Relaxed point defects in Nd2ReO5 (I4/m)

Each is one defect in a periodic cell, named by the atoms that it adds and removes. Nearby atoms may have rearranged, and its site needn't be the most stable one. Unless it was free, the lattice is the bulk crystal's, which may come from another functional.

One Nd vacancy (Nd15O40Re8, charge -3), loosely relaxed in r2SCAN:
63
Lattice="8.8293 0 -5.9121 0 -8.8293 -5.9121 0 8.8293 -5.9121" pbc="T T T"
O 8.724 -4.258 -13.472
O 6.052 -3.548 -13.328
O 7.16 -0.879 -13.257
O 4.431 -0.004 -13.301
O 7.979 1.66 -13.257
O 5.286 2.726 -13.313
Nd 7.975 -2.92 -11.829
Nd 2.77 -0.919 -11.827
Nd 6.02 0.906 -11.828
Nd 7.923 6.024 -11.828
Re 4.384 -4.409 -10.725
Re 4.407 4.419 -10.716
O 0.805 -1.721 -10.415
O 7.16 -0.88 -10.4
O 4.434 -0.004 -10.355
O 7.98 1.659 -10.398
O 7.15 7.926 -10.407
O 7.855 -7.231 -10.266
O 5.247 -6.083 -10.312
O 6.051 -3.547 -10.326
O 3.541 -2.721 -10.311
O 1.719 0.726 -10.292
O 5.287 2.727 -10.343
O 6.111 5.258 -10.282
O 8.72 -4.257 -10.184
O 2.811 3.616 -10.147
Re 0.014 0.045 -9.959
Nd 7.246 -5.319 -8.88
Nd 1.56 -3.515 -8.867
Nd 5.366 -1.596 -8.858
Nd 3.492 1.622 -8.909
Nd 7.247 3.512 -8.862
Nd 1.56 5.314 -8.879
Nd 5.366 7.233 -8.884
Nd 3.492 -7.206 -8.835
Re 0.01 -0.021 -7.748
O 2.81 -5.213 -7.599
O 6.111 -3.571 -7.46
O 7.856 1.598 -7.477
O 1.718 -8.101 -7.448
O 3.61 -2.688 -7.425
O 4.431 0.025 -7.402
O 1.698 0.852 -7.356
O 5.249 2.747 -7.431
O 2.707 3.552 -7.388
O 0.006 4.371 -7.364
O 3.542 6.107 -7.432
O 0.901 -1.674 -7.327
O 7.151 -0.903 -7.337
O 0.806 7.109 -7.329
Re 4.406 -4.41 -7.03
Re 4.384 4.42 -7.017
Nd 2.845 -0.899 -5.915
Nd 6.053 0.904 -5.916
Nd 0.904 2.799 -5.916
O 0.902 -1.675 -4.505
O 1.699 0.852 -4.476
O 0.003 4.371 -4.468
O 3.609 -2.688 -4.408
O 4.432 0.025 -4.429
O 2.706 3.554 -4.444
Re 0.01 -0.022 -4.086
Re 0.015 0.046 -1.871

One Nd vacancy (Nd15O40Re8, charge -2, atomic moments summing to 0.9 μB), loosely relaxed in r2SCAN:
63
Lattice="8.8293 0 -5.9121 0 -8.8293 -5.9121 0 8.8293 -5.9121" pbc="T T T"
O 8.753 -4.269 -13.471
O 6.062 -3.562 -13.342
O 7.161 -0.877 -13.251
O 4.435 0.003 -13.307
O 7.981 1.663 -13.255
O 5.277 2.726 -13.322
O 8.812 4.384 -13.274
Nd 7.988 -2.928 -11.829
Nd 2.777 -0.906 -11.827
Nd 6.03 0.905 -11.828
Nd 7.943 6.047 -11.828
Re 4.389 -4.408 -10.73
Re 4.406 4.418 -10.672
O 0.809 -1.718 -10.429
O 7.161 -0.878 -10.405
O 7.981 1.662 -10.399
O 8.81 4.384 -10.383
O 7.152 7.911 -10.4
O 7.848 -7.239 -10.273
O 5.241 -6.09 -10.317
O 6.062 -3.561 -10.314
O 3.554 -2.716 -10.317
O 4.438 0.003 -10.349
O 1.717 0.733 -10.287
O 5.278 2.727 -10.335
O 6.064 5.231 -10.278
O 8.749 -4.268 -10.185
O 2.839 3.64 -10.147
Re 0.013 0.048 -9.956
Nd 3.495 -7.237 -8.873
Nd 7.266 -5.342 -8.909
Nd 1.539 -3.474 -8.9
Nd 5.367 -1.584 -8.887
Nd 3.496 1.592 -8.872
Nd 5.367 7.245 -8.856
Nd 7.267 3.487 -8.832
Nd 1.538 5.355 -8.846
Re 0.008 -0.018 -7.749
O 2.839 -5.189 -7.597
O 1.716 -8.095 -7.453
O 6.064 -3.598 -7.465
O 7.848 1.591 -7.47
O 3.606 -2.693 -7.433
O 4.426 0.013 -7.404
O 5.242 2.739 -7.427
O 2.706 3.567 -7.409
O 3.555 6.113 -7.427
O 0.898 -1.67 -7.327
O 7.152 -0.918 -7.345
O 1.697 0.854 -7.35
O 0.81 7.112 -7.315
Re 4.406 -4.412 -7.072
Re 4.388 4.421 -7.014
Nd 2.831 -0.903 -5.915
Nd 6.05 0.891 -5.916
Nd 0.901 2.809 -5.915
O 0.898 -1.672 -4.505
O 1.697 0.853 -4.481
O 3.605 -2.693 -4.399
O 4.428 0.013 -4.427
O 2.706 3.568 -4.423
Re 0.007 -0.019 -4.083
Re 0.014 0.048 -1.875

One Re vacancy (Nd16O40Re7, charge +1), loosely relaxed in r2SCAN:
63
Lattice="8.8293 0 -5.9121 0 -8.8293 -5.9121 0 8.8293 -5.9121" pbc="T T T"
O 7.628 -0.546 -15.62
O 8.15 1.517 -13.733
O 8.814 -4.311 -13.311
O 6.087 -3.569 -13.341
O 4.312 0.004 -13.29
O 5.358 2.744 -13.281
O 7.096 -0.775 -13.101
Nd 7.813 -2.685 -11.88
Nd 5.911 0.845 -11.821
Nd 7.956 5.81 -11.79
Nd 2.76 -1.074 -11.724
O 7.849 -6.678 -10.824
O 0.983 -2.157 -10.824
Re 4.415 -4.414 -10.713
O 8.057 1.468 -10.667
Re 4.415 4.415 -10.708
O 6.127 -3.599 -10.375
O 4.27 0.021 -10.325
O 5.341 2.794 -10.294
O 2.745 3.448 -10.283
O 8.742 4.162 -10.335
O 6.084 5.382 -10.281
O 5.177 -6.089 -10.198
O 3.653 -2.74 -10.197
O 7.091 -0.879 -10.178
O 1.214 0.528 -9.708
Nd 7.264 -5.304 -9.039
Nd 1.566 -3.526 -9.039
Nd 7.154 3.603 -8.851
Nd 1.673 5.228 -8.853
Nd 3.536 -7.216 -8.818
Nd 5.293 -1.611 -8.815
Nd 3.419 1.539 -8.731
Nd 5.409 7.289 -8.729
Re 0.002 -0.002 -8.514
O 0.68 -1.519 -7.808
O 7.986 1.604 -7.731
O 2.793 -5.313 -7.498
O 6.036 -3.515 -7.498
Re 8.828 0.001 -7.502
O 3.474 -2.742 -7.37
O 4.514 -0.002 -7.379
O 5.255 2.723 -7.411
O 2.742 3.569 -7.432
O 0.017 4.311 -7.399
O 3.574 6.108 -7.408
O 1.731 0.777 -7.188
Re 4.415 -4.414 -7.012
Re 4.414 4.415 -7.003
O 1.562 -8.009 -6.893
O 7.265 -0.82 -6.893
Nd 1.017 2.688 -5.967
Nd 0.874 -5.81 -5.879
Nd 2.918 -0.844 -5.907
Nd 6.066 1.077 -5.814
O 0.775 -1.471 -4.751
O 2.704 3.597 -4.461
O 0.086 -4.163 -4.424
O 3.488 -2.793 -4.38
O 4.563 -0.021 -4.412
O 1.74 0.876 -4.265
Re 0 -0.001 -4.044
O 0.841 -1.602 -1.818

One Re vacancy (Nd16O40Re7, charge -1), loosely relaxed in r2SCAN:
63
Lattice="8.8293 0 -5.9121 0 -8.8293 -5.9121 0 8.8293 -5.9121" pbc="T T T"
O 7.48 -0.613 -15.766
O 8.227 1.281 -13.843
O 6.091 -3.649 -13.393
O 4.248 0.03 -13.298
O 5.378 2.732 -13.301
O 8.814 4.277 -13.302
O 6.839 -0.943 -13.066
Nd 7.784 -2.683 -11.87
Nd 2.679 -1.025 -11.771
Nd 5.917 0.777 -11.826
Nd 8.037 5.923 -11.821
Re 4.406 -4.418 -10.722
Re 4.414 4.415 -10.717
O 7.897 -6.851 -10.593
O 7.999 1.599 -10.579
O 0.88 -1.874 -10.482
O 8.811 4.281 -10.352
O 5.181 -6.095 -10.254
O 6.126 -3.604 -10.35
O 3.624 -2.736 -10.267
O 7.098 -0.877 -10.262
O 4.285 0.008 -10.341
O 5.322 2.794 -10.268
O 2.736 3.462 -10.346
O 6.095 5.373 -10.346
O 1.352 0.653 -9.884
Nd 7.246 -5.34 -9.005
Nd 1.585 -3.497 -8.986
Re 0.041 -0.046 -8.911
Nd 7.231 3.505 -8.915
Nd 1.597 5.333 -8.904
Nd 3.495 -7.231 -8.831
Nd 5.326 -1.604 -8.827
Nd 3.506 1.587 -8.739
Nd 5.324 7.244 -8.733
O 0.624 -1.344 -7.854
Re 8.828 0.003 -7.747
O 2.797 -5.318 -7.474
O 6.045 -3.507 -7.456
O 7.957 1.733 -7.482
O 2.734 3.639 -7.479
O 0.012 -4.282 -7.395
O 3.466 -2.737 -7.397
O 4.566 -0.031 -7.393
O 5.229 2.694 -7.381
O 3.598 6.134 -7.371
O 0.871 7.092 -7.434
O 1.602 -7.991 -7.169
O 7.226 -0.837 -7.17
O 1.958 0.914 -7.195
Re 4.423 -4.418 -7.019
Re 4.412 4.413 -7.014
Nd 1.035 2.67 -5.968
Nd 0.787 -5.915 -5.912
Nd 2.913 -0.787 -5.917
Nd 6.146 1.036 -5.867
O 0.84 -1.61 -4.651
O 0.028 -4.262 -4.429
O 3.509 -2.792 -4.354
O 4.546 -0.012 -4.432
O 1.736 0.868 -4.367
O 2.686 3.599 -4.45
Re 0.002 -0.008 -4.076

One Re vacancy (Nd16O40Re7, charge -3), loosely relaxed in r2SCAN:
63
Lattice="8.8293 0 -5.9121 0 -8.8293 -5.9121 0 8.8293 -5.9121" pbc="T T T"
O 8.819 -4.396 -13.306
O 6.095 -3.53 -13.313
O 7.21 -0.823 -13.305
O 4.432 0.012 -13.307
O 8.003 1.62 -13.312
O 5.3 2.734 -13.313
Nd 7.931 -2.893 -11.789
Nd 5.936 0.898 -11.791
Nd 2.655 -0.853 -11.661
Nd 7.979 6.174 -11.661
Re 4.416 -4.415 -10.693
Re 4.415 4.415 -10.691
O 7.817 -6.856 -10.515
O 1.014 -1.977 -10.518
O 7.151 -0.898 -10.462
O 1.973 1.011 -10.515
O 7.932 1.678 -10.464
O 6.858 7.818 -10.513
O 6.15 -3.62 -10.313
O 4.501 -0.057 -10.307
O 5.209 2.681 -10.311
O 8.771 4.328 -10.306
O 5.17 -6.107 -10.245
O 3.66 -2.723 -10.242
O 2.723 3.658 -10.245
O 6.107 5.171 -10.244
Re 8.828 0 -10.08
Nd 7.242 -5.346 -8.938
Nd 1.587 -3.484 -8.941
Nd 3.482 1.586 -8.94
Nd 5.349 7.242 -8.938
Nd 3.478 -7.227 -8.814
Nd 5.351 -1.603 -8.813
Nd 7.227 3.478 -8.811
Nd 1.603 5.352 -8.814
Re 0 0.001 -7.649
O 1.649 -7.97 -7.426
O 2.765 -5.286 -7.422
O 6.063 -3.543 -7.421
O 3.528 -2.735 -7.399
O 0.825 -1.619 -7.407
O 7.181 -0.86 -7.425
O 4.395 -0.012 -7.395
O 1.619 0.826 -7.394
O 7.97 1.649 -7.425
O 5.287 2.765 -7.421
O 2.735 3.529 -7.402
O 0.013 4.396 -7.394
O 3.543 6.064 -7.421
O 0.861 7.181 -7.427
Re 4.414 -4.415 -6.997
Re 4.415 4.414 -6.996
Nd 2.894 -0.897 -5.876
Nd 0.899 2.893 -5.877
Nd 0.851 -6.175 -5.747
Nd 6.177 0.852 -5.748
O 0.897 -1.679 -4.555
O 1.679 0.896 -4.55
O 0.056 -4.329 -4.393
O 3.621 -2.68 -4.398
O 4.331 0.057 -4.394
O 2.681 3.62 -4.401
Re 0.001 0 -1.949

One Re vacancy (Nd16O40Re7, charge -5), loosely relaxed in r2SCAN:
63
Lattice="8.8293 0 -5.9121 0 -8.8293 -5.9121 0 8.8293 -5.9121" pbc="T T T"
O 4.464 -0.024 -13.351
O 8.807 4.364 -13.352
O 6.133 -3.615 -13.325
O 5.215 2.696 -13.326
O 7.143 -0.892 -13.231
O 7.939 1.684 -13.234
Nd 7.902 -2.898 -11.828
Nd 2.773 -0.938 -11.826
Nd 5.931 0.927 -11.826
Nd 7.892 6.057 -11.825
Re 4.415 -4.415 -10.715
Re 4.415 4.414 -10.715
O 8.015 -7.164 -10.564
O 0.816 -1.662 -10.561
O 1.669 0.818 -10.566
O 7.162 8.012 -10.561
O 7.144 -0.889 -10.418
O 7.94 1.687 -10.42
O 5.221 -6.099 -10.256
O 6.132 -3.613 -10.325
O 3.61 -2.729 -10.255
O 4.466 -0.024 -10.3
O 5.215 2.697 -10.325
O 2.73 3.61 -10.256
O 8.807 4.365 -10.301
O 6.099 5.22 -10.255
Nd 7.304 -5.526 -9.016
Nd 1.527 -3.301 -9.016
Nd 3.303 1.526 -9.016
Nd 5.527 7.303 -9.016
Nd 3.303 -7.303 -8.724
Nd 5.527 -1.527 -8.724
Nd 7.303 3.302 -8.724
Nd 1.527 5.525 -8.725
O 2.73 -5.221 -7.484
O 6.1 -3.611 -7.484
O 5.221 2.729 -7.485
O 3.61 6.098 -7.485
O 0.024 -4.365 -7.44
O 3.615 -2.698 -7.414
O 4.366 0.023 -7.439
O 2.698 3.612 -7.414
O 0.89 -1.688 -7.318
O 1.686 0.888 -7.322
O 1.661 -8.017 -7.18
O 7.166 -0.817 -7.176
O 8.014 1.665 -7.178
O 0.817 7.161 -7.174
Re 4.415 -4.415 -7.025
Re 0 -0.001 -7.043
Re 4.416 4.414 -7.025
Nd 0.938 -6.057 -5.914
Nd 2.899 -0.928 -5.914
Nd 6.059 0.936 -5.913
Nd 0.928 2.898 -5.912
Re 0.001 0 -4.785
O 0.891 -1.685 -4.505
O 1.687 0.892 -4.508
O 0.023 -4.365 -4.389
O 3.614 -2.697 -4.414
O 4.365 0.024 -4.388
O 2.698 3.615 -4.415
Re 0.002 0 -0.004

One Re vacancy (Nd16O40Re7, charge -2, atomic moments summing to 0.9 μB), loosely relaxed in r2SCAN:
63
Lattice="8.8293 0 -5.9121 0 -8.8293 -5.9121 0 8.8293 -5.9121" pbc="T T T"
O 7.309 -0.715 -15.828
O 8.24 1.236 -13.926
O 6.099 -3.67 -13.397
O 4.236 0.071 -13.307
O 5.387 2.741 -13.303
O 8.792 4.273 -13.287
O 6.724 -1.024 -12.972
Nd 7.793 -2.686 -11.874
Nd 2.706 -0.957 -11.762
Nd 5.951 0.772 -11.843
Nd 7.997 5.952 -11.812
Re 4.411 -4.414 -10.713
Re 4.41 4.412 -10.712
O 7.96 -7.008 -10.603
O 8.001 1.617 -10.558
O 0.82 -1.727 -10.498
O 2.74 3.462 -10.351
O 5.2 -6.109 -10.269
O 6.127 -3.615 -10.33
O 3.606 -2.722 -10.28
O 4.331 0.01 -10.348
O 8.814 4.355 -10.323
O 6.087 5.363 -10.341
O 7.113 -0.872 -10.249
O 5.323 2.797 -10.25
O 1.507 0.734 -9.916
Re 0.033 -0.073 -9.187
Nd 7.28 -5.459 -8.992
Nd 1.568 -3.411 -8.956
Nd 3.493 -7.208 -8.856
Nd 5.33 -1.622 -8.852
Nd 7.234 3.514 -8.899
Nd 1.584 5.332 -8.884
Nd 3.51 1.593 -8.732
Nd 5.313 7.241 -8.733
O 0.627 -1.311 -7.933
Re 8.822 0.004 -7.752
O 2.795 -5.312 -7.465
O 7.948 1.725 -7.484
O 2.728 3.676 -7.493
O 0.032 -4.286 -7.377
O 6.045 -3.497 -7.428
O 3.46 -2.739 -7.398
O 4.582 -0.068 -7.407
O 0.869 7.096 -7.422
O 5.219 2.693 -7.349
O 3.606 6.143 -7.339
O 1.604 -7.981 -7.193
O 7.216 -0.851 -7.198
O 2.104 1.024 -7.057
Re 4.427 -4.416 -7.012
Re 4.413 4.418 -6.997
Nd 1.036 2.685 -5.963
Nd 0.821 -5.952 -5.896
Nd 2.879 -0.777 -5.938
Nd 6.117 0.972 -5.854
O 0.836 -1.624 -4.639
O 0.024 -4.33 -4.404
O 4.497 -0.012 -4.436
O 2.691 3.609 -4.43
O 3.504 -2.801 -4.333
O 1.717 0.866 -4.334
Re 0.002 -0.005 -4.056

One Re vacancy (Nd16O40Re7, charge -4, atomic moments summing to 1 μB), loosely relaxed in r2SCAN:
63
Lattice="8.8293 0 -5.9121 0 -8.8293 -5.9121 0 8.8293 -5.9121" pbc="T T T"
O 8.812 -4.442 -13.301
O 6.099 -3.532 -13.307
O 7.2 -0.828 -13.296
O 4.431 0.022 -13.313
O 7.956 1.722 -13.282
O 5.273 2.732 -13.323
Nd 7.983 -2.876 -11.809
Nd 5.978 0.917 -11.818
Nd 2.674 -0.845 -11.668
Nd 7.983 6.175 -11.669
Re 4.415 -4.415 -10.7
Re 4.415 4.415 -10.7
O 7.811 -6.859 -10.547
O 1.019 -1.972 -10.549
O 1.988 1.013 -10.527
O 6.843 7.816 -10.526
O 7.154 -0.908 -10.442
O 7.918 1.688 -10.406
O 6.141 -3.617 -10.324
O 4.516 -0.053 -10.313
O 5.209 2.681 -10.321
O 8.763 4.34 -10.306
O 5.175 -6.111 -10.249
O 3.654 -2.719 -10.247
O 2.725 3.656 -10.248
O 6.105 5.173 -10.246
Re 8.828 0 -10.075
Nd 7.256 -5.383 -8.923
Nd 1.574 -3.446 -8.925
Nd 3.482 1.576 -8.937
Nd 5.349 7.253 -8.937
Nd 3.467 -7.219 -8.834
Nd 5.361 -1.61 -8.833
Nd 7.224 3.476 -8.813
Nd 1.606 5.353 -8.815
Re 0 0 -7.524
O 1.649 -7.955 -7.428
O 2.757 -5.27 -7.427
O 6.072 -3.558 -7.427
O 3.556 -2.732 -7.41
O 0.873 -1.722 -7.373
O 7.181 -0.876 -7.428
O 4.397 -0.022 -7.401
O 1.629 0.828 -7.384
O 7.954 1.639 -7.432
O 5.281 2.761 -7.43
O 2.73 3.531 -7.396
O 0.02 4.441 -7.389
O 3.549 6.068 -7.428
O 0.877 7.189 -7.433
Re 4.414 -4.415 -7
Re 4.414 4.415 -7.002
Nd 2.851 -0.917 -5.904
Nd 0.848 2.876 -5.896
Nd 0.846 -6.176 -5.755
Nd 6.157 0.844 -5.755
O 0.912 -1.688 -4.495
O 1.675 0.907 -4.529
O 0.064 -4.339 -4.394
O 3.621 -2.681 -4.407
O 4.316 0.052 -4.401
O 2.689 3.618 -4.413
Re 0.001 -0.001 -1.947

One interstitial Nd atom (Nd17O40Re8, charge +3), loosely relaxed in r2SCAN:
65
Lattice="8.8293 0 -5.9121 0 -8.8293 -5.9121 0 8.8293 -5.9121" pbc="T T T"
O 6.127 -3.571 -13.404
O 5.312 2.719 -13.369
O 8.794 4.469 -13.372
O 7.157 -0.848 -13.282
O 4.404 -0.006 -13.325
O 7.988 1.649 -13.165
Nd 7.926 -2.833 -12.091
Nd 2.797 -0.933 -11.894
Nd 5.983 0.884 -11.828
Nd 7.918 5.999 -11.602
Re 4.486 4.396 -10.759
Re 4.467 -4.416 -10.725
O 7.988 -7.176 -10.514
O 3.539 -2.741 -10.351
O 0.855 -1.694 -10.388
O 4.312 0.041 -10.39
O 1.663 0.872 -10.406
O 7.94 1.708 -10.416
O 2.761 3.562 -10.351
O 7.155 7.983 -10.408
O 5.314 -6.106 -10.317
O 8.791 -4.355 -10.316
O 6.11 -3.501 -10.3
O 7.132 -0.845 -10.345
O 5.274 2.726 -10.328
O 6.128 5.256 -10.281
Re 0.03 -0.014 -9.994
Nd 3.519 -7.223 -8.888
Nd 7.235 -5.725 -8.878
Nd 1.658 -3.559 -8.892
Nd 7.848 -2.634 -8.892
Nd 4.973 -1.498 -8.885
Nd 3.446 1.642 -8.889
Nd 7.236 3.46 -8.886
Nd 1.888 5.204 -8.883
Nd 5.33 7.26 -8.887
Re 0.032 -0.018 -7.78
O 6.112 -3.516 -7.492
O 1.683 -7.962 -7.36
O 2.79 -5.268 -7.448
O 0.036 -4.459 -7.437
O 3.543 -2.741 -7.419
O 0.86 -1.696 -7.398
O 7.133 -0.85 -7.431
O 4.311 0.044 -7.382
O 1.663 0.873 -7.372
O 7.939 1.703 -7.356
O 5.276 2.726 -7.449
O 2.762 3.562 -7.428
O 3.604 6.072 -7.445
O 0.769 7.152 -7.44
Re 4.461 -4.419 -7.053
Re 4.488 4.396 -7.017
Nd 0.941 2.848 -5.964
Nd 0.934 -5.979 -5.898
Nd 2.8 -0.932 -5.878
Nd 5.985 0.888 -5.946
O 1.686 0.87 -4.504
O 3.604 -2.758 -4.418
O 0.766 -1.671 -4.436
O 4.406 -0.004 -4.449
O 2.792 3.563 -4.413
O 0.033 4.374 -4.431
Re 0.008 0.109 -4.096
Re 0.008 0.105 -1.86

One interstitial Nd atom (Nd17O40Re8, charge +2, atomic moments summing to 0.9 μB), loosely relaxed in r2SCAN:
65
Lattice="8.8293 0 -5.9121 0 -8.8293 -5.9121 0 8.8293 -5.9121" pbc="T T T"
O 6.134 -3.577 -13.403
O 5.303 2.717 -13.368
O 8.792 4.46 -13.371
O 7.156 -0.856 -13.283
O 4.414 -0.008 -13.329
O 7.978 1.652 -13.194
Nd 7.933 -2.831 -12.08
Nd 2.788 -0.919 -11.911
Nd 5.996 0.884 -11.821
Nd 7.932 5.998 -11.611
Re 4.489 4.396 -10.757
Re 4.466 -4.417 -10.726
O 7.977 -7.176 -10.49
O 3.543 -2.735 -10.354
O 0.861 -1.694 -10.385
O 7.104 -0.849 -10.358
O 4.305 0.047 -10.391
O 1.663 0.876 -10.395
O 7.951 1.725 -10.446
O 2.762 3.562 -10.353
O 7.156 7.974 -10.407
O 5.305 -6.11 -10.32
O 8.788 -4.369 -10.317
O 6.112 -3.51 -10.293
O 5.275 2.721 -10.325
O 6.136 5.25 -10.283
Re 0.027 -0.013 -9.995
Re 8.828 0.089 -9.976
Nd 3.485 -7.236 -8.888
Nd 7.227 -5.685 -8.884
Nd 1.66 -3.55 -8.89
Nd 7.863 -2.59 -8.89
Nd 4.978 -1.49 -8.887
Nd 3.447 1.646 -8.889
Nd 7.253 3.424 -8.888
Nd 1.876 5.205 -8.887
Nd 5.335 7.258 -8.887
Re 0.029 -0.014 -7.78
Re 8.828 0.087 -7.799
O 6.113 -3.517 -7.492
O 5.276 2.721 -7.451
O 2.786 -5.259 -7.449
O 0.041 -4.446 -7.44
O 3.545 -2.735 -7.419
O 0.863 -1.695 -7.394
O 7.103 -0.85 -7.419
O 4.303 0.048 -7.384
O 1.663 0.876 -7.38
O 2.762 3.563 -7.427
O 3.609 6.072 -7.447
O 0.783 7.128 -7.423
O 1.694 -7.955 -7.337
O 7.951 1.724 -7.327
Re 4.463 -4.418 -7.051
Re 4.488 4.395 -7.019
Nd 5.996 0.884 -5.954
Nd 0.925 -5.999 -5.919
Nd 2.788 -0.919 -5.864
Nd 0.927 2.83 -5.943
O 1.695 0.875 -4.524
O 3.611 -2.756 -4.417
O 0.783 -1.699 -4.443
O 4.415 -0.008 -4.446
O 2.787 3.57 -4.415
O 0.04 4.385 -4.425

One interstitial Re atom (Nd16O40Re9, charge +1), loosely relaxed in r2SCAN:
65
Lattice="8.8293 0 -5.9121 0 -8.8293 -5.9121 0 8.8293 -5.9121" pbc="T T T"
Re 8.827 0.033 -15.897
O 7.111 -0.799 -13.333
O 4.375 -0.014 -13.323
O 7.957 1.694 -13.251
O 5.261 2.709 -13.337
Nd 7.832 -2.88 -12.585
Nd 7.936 6.006 -11.855
Nd 2.811 -0.903 -11.808
Nd 5.96 0.919 -11.832
Re 4.511 -4.404 -10.702
Re 4.428 4.411 -10.715
O 7.944 1.625 -10.487
O 8.029 -7.064 -10.379
O 8.746 -4.146 -10.412
O 1.689 0.867 -10.408
O 6.124 5.209 -10.431
O 7.149 8.027 -10.378
O 5.341 -6.073 -10.282
O 3.606 -2.735 -10.31
O 0.845 -1.659 -10.341
O 4.371 0.008 -10.315
O 5.216 2.697 -10.309
O 6.963 -0.846 -10.222
O 2.692 3.59 -10.225
O 6.159 -3.474 -10.148
Re 8.004 -2.455 -9.965
Re 8.822 -0.066 -9.896
Nd 1.667 -3.547 -8.982
Nd 7.248 3.316 -9.016
Nd 3.43 -7.242 -8.869
Nd 3.473 1.602 -8.886
Nd 5.267 7.275 -8.934
Nd 7.176 -5.4 -8.763
Nd 5.143 -1.577 -8.734
Nd 1.776 5.303 -8.701
Re 0.013 0.058 -7.785
O 6.022 5.192 -7.752
Re 8.802 -0.009 -7.723
O 0.085 -4.589 -7.573
O 2.738 -5.301 -7.462
O 6.058 -3.587 -7.358
O 3.503 -2.75 -7.381
O 0.838 -1.665 -7.431
O 1.674 0.875 -7.37
O 5.318 2.708 -7.438
O 0.043 4.382 -7.41
O 3.6 6.068 -7.376
O 1.663 -7.936 -7.314
O 7.106 -0.834 -7.317
O 4.349 0.046 -7.328
O 7.974 1.675 -7.304
O 2.783 3.515 -7.315
O 0.871 7.184 -7.243
Re 4.388 -4.427 -7.001
Re 4.444 4.35 -7.014
Nd 0.967 -6.04 -5.947
Nd 2.789 -0.897 -5.856
Nd 6.02 0.942 -5.903
Nd 0.904 2.763 -5.873
O 1.671 0.846 -4.495
O 0.017 4.403 -4.484
O 3.622 -2.735 -4.384
O 4.401 0.033 -4.446
O 2.811 3.589 -4.428
O 1.108 -1.742 -4.2

One interstitial Re atom (Nd16O40Re9, charge +3), loosely relaxed in r2SCAN:
65
Lattice="8.8293 0 -5.9121 0 -8.8293 -5.9121 0 8.8293 -5.9121" pbc="T T T"
O 8.723 4.583 -13.469
O 6.122 -3.554 -13.381
O 5.293 2.722 -13.36
O 4.391 0.013 -13.318
O 7.15 -0.803 -13.215
O 8.027 1.698 -13.18
Nd 7.882 -2.814 -11.957
Nd 5.97 0.958 -11.862
Nd 2.843 -0.906 -11.812
Nd 7.882 6.015 -11.697
Re 4.473 4.433 -10.77
Re 4.473 -4.392 -10.678
O 8.028 -7.132 -10.473
O 0.845 -1.681 -10.422
O 4.376 0.055 -10.386
O 1.689 0.864 -10.366
O 7.878 1.622 -10.384
O 2.761 3.58 -10.376
O 7.15 8.027 -10.439
O 5.293 -6.108 -10.295
O 3.566 -2.725 -10.311
O 5.272 2.765 -10.318
O 6.122 5.275 -10.271
O 8.72 -4.244 -10.182
O 6.204 -3.509 -10.181
O 7.152 -1.054 -10.2
Re 0.027 0.001 -9.98
Re 8.792 0.035 -9.958
Nd 3.481 -7.236 -8.872
Nd 7.206 -5.584 -8.87
Nd 1.619 -3.526 -8.871
Re 7.936 -2.662 -8.87
Nd 5.129 -1.532 -8.87
Nd 3.495 1.649 -8.871
Nd 7.225 3.475 -8.87
Nd 1.835 5.258 -8.871
Nd 5.345 7.27 -8.87
Re 0.028 0.001 -7.761
Re 8.792 0.035 -7.782
O 6.206 -3.507 -7.565
O 7.151 -1.051 -7.541
O 2.802 -5.248 -7.424
O 0.031 -4.475 -7.383
O 3.567 -2.725 -7.431
O 4.373 0.055 -7.355
O 1.688 0.864 -7.375
O 7.879 1.623 -7.356
O 5.272 2.764 -7.426
O 2.759 3.578 -7.366
O 3.609 6.102 -7.401
O 1.641 -8.028 -7.313
O 0.846 -1.682 -7.32
Re 4.473 -4.391 -7.065
Re 4.472 4.432 -6.973
Nd 0.943 -6.008 -5.892
Nd 2.842 -0.907 -5.927
Nd 5.969 0.958 -5.881
Nd 0.942 2.822 -5.939
O 1.641 0.802 -4.514
O 3.609 -2.727 -4.429
O 4.393 0.012 -4.424
O 2.802 3.581 -4.405
O 0.029 4.356 -4.446
O 0.655 -1.82 -4.261
O 0.653 -1.821 -1.657

One interstitial Re atom (Nd16O40Re9, charge +5), loosely relaxed in r2SCAN:
65
Lattice="8.8293 0 -5.9121 0 -8.8293 -5.9121 0 8.8293 -5.9121" pbc="T T T"
O 8.661 4.897 -13.596
O 6.117 -3.589 -13.406
O 5.243 2.696 -13.406
O 8.821 -4.503 -13.293
O 4.343 -0.015 -13.333
O 7.128 -0.752 -13.214
O 8.05 1.783 -13.246
Nd 7.835 -2.798 -12.075
Nd 5.919 0.98 -11.943
Nd 2.854 -0.954 -11.793
Nd 7.819 6.025 -11.618
Re 4.474 4.371 -10.764
Re 4.407 -4.426 -10.724
O 7.123 8.075 -10.48
O 8.045 -7.046 -10.443
O 0.784 -1.664 -10.436
O 4.448 -0.027 -10.393
O 1.705 0.832 -10.406
O 7.857 1.584 -10.449
O 2.729 3.523 -10.369
O 8.82 4.327 -10.402
O 5.248 -6.132 -10.278
O 6.054 -3.574 -10.306
O 3.505 -2.76 -10.328
O 5.266 2.716 -10.318
O 6.112 5.239 -10.272
O 7.305 -1.191 -10.18
O 8.673 -3.948 -10.104
Re 0.009 0.054 -10.003
Nd 3.486 -7.23 -8.887
Nd 7.115 -5.47 -8.884
Nd 1.582 -3.528 -8.892
Re 8.35 -2.391 -8.901
Nd 5.133 -1.648 -8.887
Nd 3.516 1.556 -8.888
Nd 7.207 3.473 -8.889
Nd 2.04 5.159 -8.884
Nd 5.317 7.279 -8.89
Re 0.012 0.053 -7.784
O 7.322 -1.202 -7.602
O 0.868 7.138 -7.587
O 2.735 -5.278 -7.474
O 6.047 -3.579 -7.457
O 5.266 2.717 -7.461
O 3.501 -2.76 -7.448
O 0.786 -1.666 -7.363
O 4.449 -0.027 -7.381
O 1.707 0.829 -7.379
O 2.731 3.524 -7.405
O 3.624 6.059 -7.427
O 1.625 -7.936 -7.309
O 7.86 1.576 -7.327
Re 4.4 -4.426 -7.048
Re 4.482 4.375 -7.007
Nd 2.852 -0.954 -5.984
Nd 0.994 -6.021 -5.927
Nd 1.001 2.806 -5.937
Nd 5.92 0.985 -5.835
O 1.623 0.896 -4.563
O 3.621 -2.769 -4.432
O 4.343 -0.013 -4.445
O 2.741 3.551 -4.393
O 0.843 -1.688 -4.332
Re 0.005 0.094 -4.109
Re 0.011 0.09 -1.855
